Relaxed surfaces of ScPtSi (Pnma)

Miller indices refer to the conventional cell with roughly a = 6.6 Å, b = 4.1 Å, c = 7.3 Å. A slab's termination, or an adsorbate's site, needn't be the most stable one. Unless it was free, the lattice is the bulk crystal's, which may come from another functional.

A (101) slab with CO added as an adsorbate (1 C, 1 O, 16 Pt, 16 Sc and 16 Si atoms), relaxed in RPBE with the first 24 atoms held:
50
Lattice="8.3588 0 0 0 9.939 0 0 0 22.8241" pbc="T T F"
Si 3.135 2.326 6.349
Si 7.314 2.326 6.349
Sc 1.045 4.223 6.328
Sc 5.224 4.223 6.328
Sc 3.135 9.277 6.35
Sc 7.314 9.277 6.35
Pt 1.045 7.252 6.559
Pt 5.224 7.252 6.559
Pt 1.045 1.326 7.046
Pt 5.224 1.326 7.046
Si 3.135 6.232 6.999
Si 7.314 6.232 6.999
Si 1.045 9.068 8.205
Si 5.224 9.068 8.205
Pt 3.135 4.125 8.299
Pt 7.314 4.125 8.299
Si 1.045 3.083 9.058
Si 5.224 3.083 9.058
Sc 3.135 1.094 9.154
Sc 7.314 1.094 9.154
Sc 1.045 6.08 9.197
Sc 5.224 6.08 9.197
Pt 3.135 8.162 9.17
Pt 7.314 8.162 9.17
Sc 7.314 3.875 11.098
Pt 1.044 1.797 11.181
Pt 5.225 1.797 11.181
Sc 3.135 3.848 11.153
Sc 1.056 8.855 11.168
Sc 5.213 8.855 11.168
Si 3.135 6.874 11.278
Si 7.314 6.869 11.27
Pt 1.052 5.81 12.023
Pt 5.217 5.81 12.023
Si 7.314 0.815 12.078
Si 3.135 0.968 12.207
Si 1.103 3.628 13.178
Si 5.166 3.628 13.178
Pt 3.135 8.635 13.249
Pt 7.314 8.599 13.275
Pt 7.314 2.709 13.655
Sc 1.026 0.677 13.989
Sc 5.243 0.677 13.989
Sc 3.135 5.692 13.999
Sc 7.314 5.693 13.957
Si 1.057 7.612 13.965
Si 5.212 7.612 13.965
Pt 3.135 2.749 14.242
C 3.135 2.324 16.091
O 3.135 2.145 17.25

A (101) slab with CO added as an adsorbate (1 C, 1 O, 16 Pt, 16 Sc and 16 Si atoms), relaxed in RPBE with the first 24 atoms held:
50
Lattice="8.3588 0 0 0 9.939 0 0 0 22.8241" pbc="T T F"
Si 3.135 2.326 6.349
Si 7.314 2.326 6.349
Sc 1.045 4.223 6.328
Sc 5.224 4.223 6.328
Sc 3.135 9.277 6.35
Sc 7.314 9.277 6.35
Pt 1.045 7.252 6.559
Pt 5.224 7.252 6.559
Pt 1.045 1.326 7.046
Pt 5.224 1.326 7.046
Si 3.135 6.232 6.999
Si 7.314 6.232 6.999
Si 1.045 9.068 8.205
Si 5.224 9.068 8.205
Pt 3.135 4.125 8.299
Pt 7.314 4.125 8.299
Si 1.045 3.083 9.058
Si 5.224 3.083 9.058
Sc 3.135 1.094 9.154
Sc 7.314 1.094 9.154
Sc 1.045 6.08 9.197
Sc 5.224 6.08 9.197
Pt 3.135 8.162 9.17
Pt 7.314 8.162 9.17
Sc 7.324 3.874 11.099
Pt 1.048 1.78 11.178
Pt 5.216 1.804 11.184
Sc 3.112 3.844 11.154
Sc 1.053 8.855 11.17
Sc 5.21 8.867 11.181
Si 3.135 6.87 11.271
Si 7.305 6.868 11.264
Pt 1.046 5.82 12.015
Pt 5.214 5.803 12.015
Si 7.302 0.813 12.081
Si 3.153 0.978 12.239
Si 1.087 3.649 13.196
Si 5.169 3.628 13.159
Pt 3.132 8.629 13.23
Pt 7.313 8.591 13.274
Pt 7.311 2.701 13.652
Si 5.206 7.587 13.935
Sc 1.012 0.666 13.983
Sc 3.124 5.695 13.994
Sc 7.313 5.693 13.957
Si 1.057 7.612 13.97
Sc 5.284 0.639 14.105
Pt 3.144 2.752 14.175
C 3.711 1.833 15.754
O 4.486 1.05 16.262

A (101) slab with CO added as an adsorbate (1 C, 1 O, 16 Pt, 16 Sc and 16 Si atoms), relaxed in RPBE with the first 24 atoms held:
50
Lattice="8.3588 0 0 0 9.939 0 0 0 22.8241" pbc="T T F"
Si 3.135 2.326 6.349
Si 7.314 2.326 6.349
Sc 1.045 4.223 6.328
Sc 5.224 4.223 6.328
Sc 3.135 9.277 6.35
Sc 7.314 9.277 6.35
Pt 1.045 7.252 6.559
Pt 5.224 7.252 6.559
Pt 1.045 1.326 7.046
Pt 5.224 1.326 7.046
Si 3.135 6.232 6.999
Si 7.314 6.232 6.999
Si 1.045 9.068 8.205
Si 5.224 9.068 8.205
Pt 3.135 4.125 8.299
Pt 7.314 4.125 8.299
Si 1.045 3.083 9.058
Si 5.224 3.083 9.058
Sc 3.135 1.094 9.154
Sc 7.314 1.094 9.154
Sc 1.045 6.08 9.197
Sc 5.224 6.08 9.197
Pt 3.135 8.162 9.17
Pt 7.314 8.162 9.17
Sc 7.312 3.849 11.112
Sc 3.13 3.854 11.108
Pt 1.049 1.799 11.184
Pt 5.227 1.794 11.18
Sc 1.034 8.865 11.187
Sc 5.227 8.867 11.192
Si 3.133 6.851 11.258
Si 7.312 6.86 11.263
Pt 1.037 5.81 12.014
Pt 5.227 5.808 12.006
Si 3.143 0.868 12.131
Si 7.319 0.84 12.166
Si 1.05 3.653 13.204
Si 5.19 3.658 13.201
Pt 3.119 8.584 13.207
Pt 7.305 8.573 13.27
Pt 7.295 2.689 13.767
Pt 3.125 2.667 13.897
Si 5.206 7.582 13.942
Sc 3.133 5.662 13.979
Sc 7.304 5.671 13.975
Si 1.045 7.59 13.959
Sc 1.077 0.687 14.121
Sc 5.222 0.673 14.15
C 2.966 1.046 15.335
O 3.983 0.775 15.992

A (101) slab (16 Pt, 16 Sc and 16 Si atoms), relaxed in RPBE with the first 24 atoms held:
48
Lattice="8.3588 0 0 0 9.939 0 0 0 22.8241" pbc="T T F"
Si 3.135 2.326 6.349
Si 7.314 2.326 6.349
Sc 1.045 4.223 6.328
Sc 5.224 4.223 6.328
Sc 3.135 9.277 6.35
Sc 7.314 9.277 6.35
Pt 1.045 7.252 6.559
Pt 5.224 7.252 6.559
Pt 1.045 1.326 7.046
Pt 5.224 1.326 7.046
Si 3.135 6.232 6.999
Si 7.314 6.232 6.999
Si 1.045 9.068 8.205
Si 5.224 9.068 8.205
Pt 3.135 4.125 8.299
Pt 7.314 4.125 8.299
Si 1.045 3.083 9.058
Si 5.224 3.083 9.058
Sc 3.135 1.094 9.154
Sc 7.314 1.094 9.154
Sc 1.045 6.08 9.197
Sc 5.224 6.08 9.197
Pt 3.135 8.162 9.17
Pt 7.314 8.162 9.17
Sc 3.135 3.861 11.132
Sc 7.314 3.861 11.132
Pt 1.045 1.783 11.161
Pt 5.224 1.783 11.161
Sc 1.045 8.842 11.173
Sc 5.224 8.842 11.173
Si 3.135 6.855 11.267
Si 7.314 6.855 11.267
Pt 1.045 5.818 12.022
Pt 5.224 5.818 12.022
Si 3.135 0.855 12.121
Si 7.314 0.855 12.121
Si 1.045 3.728 13.329
Si 5.224 3.728 13.329
Pt 3.135 8.605 13.268
Pt 7.314 8.605 13.268
Pt 3.135 2.668 13.755
Pt 7.314 2.668 13.754
Sc 1.045 0.662 13.978
Sc 5.224 0.662 13.978
Sc 3.135 5.72 14.007
Sc 7.314 5.72 14.007
Si 1.045 7.608 13.979
Si 5.224 7.608 13.979

A (101) slab with F added as an adsorbate (1 F, 16 Pt, 16 Sc and 16 Si atoms), relaxed in RPBE with the first 24 atoms held:
49
Lattice="8.3588 0 0 0 9.939 0 0 0 22.8241" pbc="T T F"
Si 3.135 2.326 6.349
Si 7.314 2.326 6.349
Sc 1.045 4.223 6.328
Sc 5.224 4.223 6.328
Sc 3.135 9.277 6.35
Sc 7.314 9.277 6.35
Pt 1.045 7.252 6.559
Pt 5.224 7.252 6.559
Pt 1.045 1.326 7.046
Pt 5.224 1.326 7.046
Si 3.135 6.232 6.999
Si 7.314 6.232 6.999
Si 1.045 9.068 8.205
Si 5.224 9.068 8.205
Pt 3.135 4.125 8.299
Pt 7.314 4.125 8.299
Si 1.045 3.083 9.058
Si 5.224 3.083 9.058
Sc 3.135 1.094 9.154
Sc 7.314 1.094 9.154
Sc 1.045 6.08 9.197
Sc 5.224 6.08 9.197
Pt 3.135 8.162 9.17
Pt 7.314 8.162 9.17
Pt 5.224 1.734 11.144
Pt 1.045 1.762 11.121
Sc 3.141 3.846 11.146
Sc 7.308 3.846 11.146
Sc 1.045 8.847 11.189
Sc 5.224 8.832 11.171
Si 3.132 6.842 11.262
Si 7.316 6.842 11.262
Pt 1.045 5.78 11.979
Pt 5.224 5.797 12
Si 3.103 0.823 12.131
Si 7.345 0.823 12.131
Pt 3.141 8.566 13.243
Pt 7.307 8.566 13.243
Si 1.045 3.8 13.459
Si 5.224 3.817 13.498
Pt 3.142 2.68 13.668
Pt 7.307 2.68 13.668
Sc 5.224 0.651 13.95
Si 1.045 7.567 13.917
Sc 3.136 5.712 14.05
Sc 7.312 5.712 14.05
Si 5.224 7.598 13.998
Sc 1.045 0.667 14.255
F 1.045 0.639 16.116

A (101) slab with F added as an adsorbate (1 F, 16 Pt, 16 Sc and 16 Si atoms), relaxed in RPBE with the first 24 atoms held:
49
Lattice="8.3588 0 0 0 9.939 0 0 0 22.8241" pbc="T T F"
Si 3.135 2.326 6.349
Si 7.314 2.326 6.349
Sc 1.045 4.223 6.328
Sc 5.224 4.223 6.328
Sc 3.135 9.277 6.35
Sc 7.314 9.277 6.35
Pt 1.045 7.252 6.559
Pt 5.224 7.252 6.559
Pt 1.045 1.326 7.046
Pt 5.224 1.326 7.046
Si 3.135 6.232 6.999
Si 7.314 6.232 6.999
Si 1.045 9.068 8.205
Si 5.224 9.068 8.205
Pt 3.135 4.125 8.299
Pt 7.314 4.125 8.299
Si 1.045 3.083 9.058
Si 5.224 3.083 9.058
Sc 3.135 1.094 9.154
Sc 7.314 1.094 9.154
Sc 1.045 6.08 9.197
Sc 5.224 6.08 9.197
Pt 3.135 8.162 9.17
Pt 7.314 8.162 9.17
Sc 7.314 3.834 11.13
Sc 3.135 3.905 11.063
Pt 1.004 1.786 11.181
Pt 5.265 1.786 11.181
Si 3.135 6.822 11.22
Sc 1.009 8.864 11.194
Sc 5.26 8.864 11.194
Si 7.314 6.87 11.283
Si 3.135 0.774 11.983
Pt 1.019 5.802 12.008
Pt 5.25 5.802 12.008
Si 7.314 0.892 12.34
Pt 3.135 8.499 13.157
Si 0.973 3.712 13.332
Si 5.296 3.712 13.332
Pt 7.314 8.6 13.297
Pt 3.135 2.782 13.44
Pt 7.314 2.662 13.964
Sc 3.135 5.703 13.977
Sc 7.314 5.686 14.035
Si 1.031 7.587 13.971
Si 5.238 7.587 13.971
Sc 1.393 0.654 14.18
Sc 4.876 0.654 14.18
F 3.135 0.664 15.48
